Relaxed structures: AgCuAuI2Br2

The Cu and Ag atoms of AgCuAuI2Br2 were arranged in different patterns on the sites that they share. All patterns used one cell of 14 atoms with 4 of these sites, and the atoms and the lattice relaxed.

AgCuAuI2Br2 (C2), relaxed in r2SCAN (VASP):
{"group": "C2", "cell": {"a": 8.597, "b": 11.566, "c": 5.995, "beta": 133.76}, "sites": [["Ag", "2a", 0, 0.9963, 0], ["Au", "2b", 0, 0.2362, 0.5], ["Br", "4c", 0.2381, 0.3778, 0.016], ["Cu", "2a", 0, 0.4954, 0], ["I", "4c", 0.2083, 0.6332, 0.4685]]}

AgCuAuI2Br2 (C2), relaxed in PBEsol (GPAW):
{"group": "C2", "cell": {"a": 8.276, "b": 11.749, "c": 5.892, "beta": 133.66}, "sites": [["Ag", "2a", 0, 0.9966, 0], ["Au", "2b", 0, 0.2518, 0.5], ["Br", "4c", 0.2461, 0.3737, 0.0272], ["Cu", "2a", 0, 0.4949, 0], ["I", "4c", 0.2087, 0.6296, 0.4705]]}

AgCuAuI2Br2 (Ama2), relaxed in PBEsol (GPAW):
{"group": "Ama2", "cell": {"a": 8.057, "b": 8.458, "c": 12.231}, "sites": [["Ag", "4a", 0, 0, 0.007], ["Au", "4b", 0.25, 0.253, 0.2442], ["Br", "4b", 0.25, 0.0022, 0.612], ["Br", "4b", 0.25, 0.4758, 0.6421], ["Cu", "4a", 0, 0, 0.5001], ["I", "8c", 0.0238, 0.2592, 0.8734]]}

AgCuAuI2Br2 (Aem2), relaxed in PBEsol (GPAW):
{"group": "Aem2", "cell": {"a": 8.233, "b": 8.365, "c": 11.994}, "sites": [["Ag", "4b", 0.5, 0, 0.0032], ["Au", "4c", 0.2406, 0.25, 0.25], ["Br", "8d", 0.2345, 0.0149, 0.626], ["Cu", "4a", 0, 0, 0.0081], ["I", "4c", 0.0227, 0.25, 0.885], ["I", "4c", 0.4688, 0.25, 0.854]]}
